Relaxed structures from a DFT study of the reaction Cu* + WCl6(g) → [1 W in Cu's place, with 5 Cl adsorbed]* + CuCl(g) at a top Cu atom (originally bonded to 1 O) on bare Cu2O(111)

They can include metastable forms and reference structures, such as a clean host or a free molecule. Learned potentials proposed many of the starting structures, and made any amorphous part.

A slab (Cl5Cu63O32W, net moment 2 μB), relaxed in r2SCAN+rVV10 with the first 48 atoms held:
101
Lattice="11.9648 0 0 -5.9824 10.3618 0 0 0 27.5" pbc="T T F"
O 3.5 1.739 6
O 9.482 1.739 6
O 0.509 6.92 6
O 6.491 6.92 6
Cu -1.04 2.603 6.627
Cu 4.942 2.603 6.627
Cu -4.031 7.784 6.627
Cu 1.951 7.784 6.627
Cu 3.378 0.077 6.687
Cu 9.361 0.077 6.687
Cu 2.124 2.662 6.716
Cu 8.107 2.662 6.716
Cu 0.387 5.258 6.687
Cu 6.369 5.258 6.687
Cu -0.867 7.843 6.716
Cu 5.116 7.843 6.716
O 0.505 3.472 7.111
O 6.487 3.472 7.111
O -2.486 8.653 7.111
O 3.496 8.653 7.111
Cu -2.011 4.684 7.224
Cu 3.971 4.684 7.224
Cu -5.002 9.865 7.224
Cu 0.98 9.865 7.224
O -0.15 0.395 8.472
O 5.833 0.395 8.472
O -3.141 5.576 8.472
O 2.841 5.576 8.472
Cu 0.05 3.676 8.914
Cu 6.032 3.676 8.914
Cu -2.941 8.857 8.914
Cu 3.041 8.857 8.914
Cu 1.334 1.229 9.211
Cu 4.325 1.218 9.158
Cu 7.316 1.229 9.211
Cu 10.307 1.218 9.158
Cu -1.658 6.41 9.211
Cu 1.334 6.399 9.158
Cu 4.325 6.41 9.211
Cu 7.316 6.399 9.158
Cu 2.772 3.872 9.252
Cu 8.754 3.872 9.252
Cu -0.219 9.053 9.252
Cu 5.763 9.053 9.252
O 2.842 2.11 9.836
O 8.824 2.11 9.836
O -0.149 7.291 9.836
O 5.833 7.291 9.836
O 5.634 3.891 10.717
O 2.767 8.908 10.739
O -3.296 8.975 10.735
O -0.192 3.855 10.756
Cu -0.157 2.123 11.388
Cu 5.686 2.149 11.361
Cu -1.687 4.725 11.414
Cu 7.169 4.691 11.415
Cu -1.815 9.842 11.42
Cu 1.296 9.827 11.38
Cu 4.22 9.841 11.413
Cu 1.293 4.691 11.517
Cu 4.148 4.746 11.467
Cu 2.729 7.212 11.531
Cu -3.244 7.299 11.51
Cu -4.729 9.88 11.474
Cu 2.731 1.782 11.667
Cu 8.697 2.261 11.666
Cu -0.236 7.266 11.671
Cu 5.849 7.253 11.671
O 5.729 0.354 11.85
O 11.687 0.398 12.029
O 8.724 5.53 12.037
O 2.713 5.545 12.26
O 8.518 2.308 13.476
Cu 1.507 2.505 13.517
Cu 3.954 2.56 13.513
O 5.865 7.231 13.51
O -0.304 7.315 13.503
Cu 2.775 0.425 13.582
Cu 4.314 8.214 13.637
Cu 1.269 8.277 13.646
Cu 5.762 0.401 13.7
Cu 8.621 0.477 13.657
Cu 6.793 2.935 13.715
Cu 5.579 5.42 13.66
Cu -0.273 5.461 13.671
Cu -4.508 8.218 13.744
Cu -1.893 8.321 13.684
Cu -0.112 0.202 13.847
Cu -3.17 5.657 13.873
O 5.229 3.729 14.112
O 2.817 9.096 14.073
Cl -0.091 3.54 14.596
Cu 9.044 3.381 14.994
Cl -3.207 9.234 15.196
O 11.745 0.079 15.65
Cl 6.037 0.445 15.755
Cl -3.048 5.371 15.96
O 9.463 1.82 16.107
W 10.509 0.61 16.838
Cl 3.332 9.212 17.586
O -0.633 1.329 18.141

A slab (Cl5Cu63O32W), relaxed in r2SCAN+rVV10 with the first 48 atoms held:
101
Lattice="11.9648 0 0 -5.9824 10.3618 0 0 0 27.5" pbc="T T F"
O 3.5 1.739 6
O 9.482 1.739 6
O 0.509 6.92 6
O 6.491 6.92 6
Cu -1.04 2.603 6.627
Cu 4.942 2.603 6.627
Cu -4.031 7.784 6.627
Cu 1.951 7.784 6.627
Cu 3.378 0.077 6.687
Cu 9.361 0.077 6.687
Cu 2.124 2.662 6.716
Cu 8.107 2.662 6.716
Cu 0.387 5.258 6.687
Cu 6.369 5.258 6.687
Cu -0.867 7.843 6.716
Cu 5.116 7.843 6.716
O 0.505 3.472 7.111
O 6.487 3.472 7.111
O -2.486 8.653 7.111
O 3.496 8.653 7.111
Cu -2.011 4.684 7.224
Cu 3.971 4.684 7.224
Cu -5.002 9.865 7.224
Cu 0.98 9.865 7.224
O -0.15 0.395 8.472
O 5.833 0.395 8.472
O -3.141 5.576 8.472
O 2.841 5.576 8.472
Cu 0.05 3.676 8.914
Cu 6.032 3.676 8.914
Cu -2.941 8.857 8.914
Cu 3.041 8.857 8.914
Cu 1.334 1.229 9.211
Cu 4.325 1.218 9.158
Cu 7.316 1.229 9.211
Cu 10.307 1.218 9.158
Cu -1.658 6.41 9.211
Cu 1.334 6.399 9.158
Cu 4.325 6.41 9.211
Cu 7.316 6.399 9.158
Cu 2.772 3.872 9.252
Cu 8.754 3.872 9.252
Cu -0.219 9.053 9.252
Cu 5.763 9.053 9.252
O 2.842 2.11 9.836
O 8.824 2.11 9.836
O -0.149 7.291 9.836
O 5.833 7.291 9.836
O 5.629 3.915 10.707
O -3.278 8.991 10.704
O 2.686 8.979 10.715
O -0.051 3.826 10.769
Cu -0.184 2.101 11.42
Cu 5.666 2.176 11.366
Cu 7.199 4.679 11.356
Cu -3.201 7.277 11.43
Cu -1.793 9.835 11.444
Cu 1.25 9.895 11.433
Cu -1.551 4.661 11.458
Cu 1.367 4.795 11.492
Cu 4.175 4.802 11.524
Cu -4.751 9.82 11.467
Cu 4.149 9.845 11.454
Cu 2.711 7.316 11.563
Cu 2.815 2.052 11.683
Cu 8.939 2.114 11.667
Cu -0.245 7.371 11.678
Cu 5.683 7.352 11.67
O 8.808 5.46 11.901
O 5.706 0.405 11.984
O 11.663 0.353 12.026
O 2.746 5.662 12.305
Cu -3.328 10.34 13.415
Cu 8.68 0.246 13.534
O 2.948 1.928 13.494
O 9.026 2.141 13.499
O -0.309 7.472 13.505
O 5.594 7.474 13.498
Cu -0.129 5.608 13.594
Cu 5.774 5.641 13.635
Cu -4.577 8.227 13.551
Cu -2.127 8.162 13.58
Cu 3.937 8.357 13.606
Cu 1.316 8.47 13.573
Cu 4.465 2.952 13.656
Cu -1.361 3.097 13.709
Cu 7.443 3.073 13.675
Cu -3.399 5.954 13.663
Cu 0.045 0.158 13.839
Cu 6.134 0.806 13.751
O 5.922 3.918 14.112
Cl 0.328 3.869 14.789
Cu 1.681 1.708 14.919
O -2.139 9.63 14.978
Cl 2.654 9.099 15.253
Cl -3.639 6.918 15.517
O 6.096 0.908 15.624
Cl 0.206 0.414 15.952
W 4.52 0.347 16.214
O 3.42 1.677 16.332
Cl -1.26 9.65 18.185

A slab (Cl5Cu63O32W), relaxed in r2SCAN+rVV10 with the first 48 atoms held:
101
Lattice="11.9648 0 0 -5.9824 10.3618 0 0 0 27.5" pbc="T T F"
O 3.5 1.739 6
O 9.482 1.739 6
O 0.509 6.92 6
O 6.491 6.92 6
Cu -1.04 2.603 6.627
Cu 4.942 2.603 6.627
Cu -4.031 7.784 6.627
Cu 1.951 7.784 6.627
Cu 3.378 0.077 6.687
Cu 9.361 0.077 6.687
Cu 2.124 2.662 6.716
Cu 8.107 2.662 6.716
Cu 0.387 5.258 6.687
Cu 6.369 5.258 6.687
Cu -0.867 7.843 6.716
Cu 5.116 7.843 6.716
O 0.505 3.472 7.111
O 6.487 3.472 7.111
O -2.486 8.653 7.111
O 3.496 8.653 7.111
Cu -2.011 4.684 7.224
Cu 3.971 4.684 7.224
Cu -5.002 9.865 7.224
Cu 0.98 9.865 7.224
O -0.15 0.395 8.472
O 5.833 0.395 8.472
O -3.141 5.576 8.472
O 2.841 5.576 8.472
Cu 0.05 3.676 8.914
Cu 6.032 3.676 8.914
Cu -2.941 8.857 8.914
Cu 3.041 8.857 8.914
Cu 1.334 1.229 9.211
Cu 4.325 1.218 9.158
Cu 7.316 1.229 9.211
Cu 10.307 1.218 9.158
Cu -1.658 6.41 9.211
Cu 1.334 6.399 9.158
Cu 4.325 6.41 9.211
Cu 7.316 6.399 9.158
Cu 2.772 3.872 9.252
Cu 8.754 3.872 9.252
Cu -0.219 9.053 9.252
Cu 5.763 9.053 9.252
O 2.842 2.11 9.836
O 8.824 2.11 9.836
O -0.149 7.291 9.836
O 5.833 7.291 9.836
O -0.087 3.931 10.739
O 5.606 3.877 10.704
O 2.724 8.923 10.728
O -3.275 9.033 10.713
Cu 5.662 2.142 11.367
Cu -1.611 4.72 11.415
Cu 7.153 4.676 11.361
Cu 1.285 9.85 11.434
Cu 4.175 9.842 11.426
Cu -0.167 2.227 11.459
Cu 4.17 4.765 11.538
Cu -3.249 7.341 11.471
Cu -1.797 9.83 11.501
Cu -4.73 9.889 11.469
Cu 1.342 4.782 11.583
Cu 2.745 7.264 11.587
Cu 2.785 2.046 11.68
Cu 8.933 2.095 11.667
Cu 5.764 7.287 11.677
Cu -0.215 7.378 11.682
O 8.75 5.505 11.858
O 5.736 0.376 11.973
O 11.651 0.447 11.951
O 2.757 5.617 12.362
Cu 8.804 0.191 13.547
O 2.761 2.002 13.509
O 9.068 2.099 13.494
Cu -0.27 5.561 13.543
O 5.717 7.301 13.5
O -0.242 7.471 13.505
Cu 2.609 0.037 13.566
Cu 1.209 3.076 13.606
Cu -1.401 3.247 13.576
Cu 5.818 5.476 13.646
Cu -3.238 5.935 13.648
Cu -2.064 8.202 13.631
Cu 4.095 8.273 13.561
Cu 1.394 8.423 13.614
Cu 0.074 0.087 13.706
Cu 6.262 0.68 13.72
Cu 4.375 2.89 13.656
Cu 7.46 2.991 13.679
Cu -4.531 8.221 13.706
O 5.892 3.746 14.124
O -2.026 9.769 14.91
Cl -0.048 4.04 15.152
Cl 2.833 9.006 15.212
Cl -3.248 6.804 15.547
O 6.416 0.759 15.575
Cl -5.243 9.929 15.605
W 4.836 0.247 16.225
Cl 3.656 2.004 17.005
O -0.852 9.499 17.478
